Relaxed crystal structures

FePd4 (I4/m), relaxed in r2SCAN:
{"group": "I4/m", "cell": {"a": 6.123, "c": 3.874}, "sites": [["Fe", "2a", 0, 0, 0], ["Pd", "8h", 0.2029, 0.3989, 0]]}

Mg2MnPd5 (Pbam), relaxed in r2SCAN:
{"group": "Pbam", "cell": {"a": 5.446, "b": 10.67, "c": 4.194}, "sites": [["Mg", "4g", 0.1744, 0.3628, 0], ["Mn", "2b", 0, 0, 0.5], ["Pd", "2d", 0, 0.5, 0.5], ["Pd", "4g", 0.1846, 0.1108, 0], ["Pd", "4h", 0.0895, 0.7576, 0.5]]}

CrPd6Te2 (I4mm), relaxed in r2SCAN:
{"group": "I4mm", "cell": {"a": 4.017, "c": 20.462}, "sites": [["Cr", "2a", 0, 0, 0], ["Pd", "2a", 0, 0, 0.196], ["Pd", "2a", 0, 0, 0.4982], ["Pd", "4b", 0, 0.5, 0.0906], ["Pd", "4b", 0, 0.5, 0.4061], ["Te", "2a", 0, 0, 0.3239], ["Te", "2a", 0, 0, 0.681]]}

CrPd6Te2 (I-4m2), relaxed in r2SCAN:
{"group": "I-4m2", "cell": {"a": 4.037, "c": 21.147}, "sites": [["Cr", "2a", 0, 0, 0], ["Pd", "2b", 0, 0, 0.5], ["Pd", "2c", 0, 0.5, 0.25], ["Pd", "4f", 0, 0.5, 0.0878], ["Pd", "4f", 0, 0.5, 0.9097], ["Te", "4e", 0, 0, 0.3295]]}

CrPd5PtTe2 (I4mm), relaxed in r2SCAN:
{"group": "I4mm", "cell": {"a": 4.018, "c": 20.356}, "sites": [["Cr", "2a", 0, 0, 0], ["Pt", "2a", 0, 0, 0.196], ["Pd", "2a", 0, 0, 0.4977], ["Pd", "4b", 0, 0.5, 0.0908], ["Pd", "4b", 0, 0.5, 0.4049], ["Te", "2a", 0, 0, 0.3227], ["Te", "2a", 0, 0, 0.6838]]}

Mn3Pd7 (Cmmm), relaxed in r2SCAN:
{"group": "Cmmm", "cell": {"a": 19.755, "b": 3.922, "c": 3.831}, "sites": [["Mn", "2a", 0, 0, 0], ["Mn", "4g", 0.1968, 0, 0], ["Pd", "2c", 0.5, 0, 0.5], ["Pd", "4g", 0.3999, 0, 0], ["Pd", "4h", 0.1007, 0, 0.5], ["Pd", "4h", 0.2981, 0, 0.5]]}
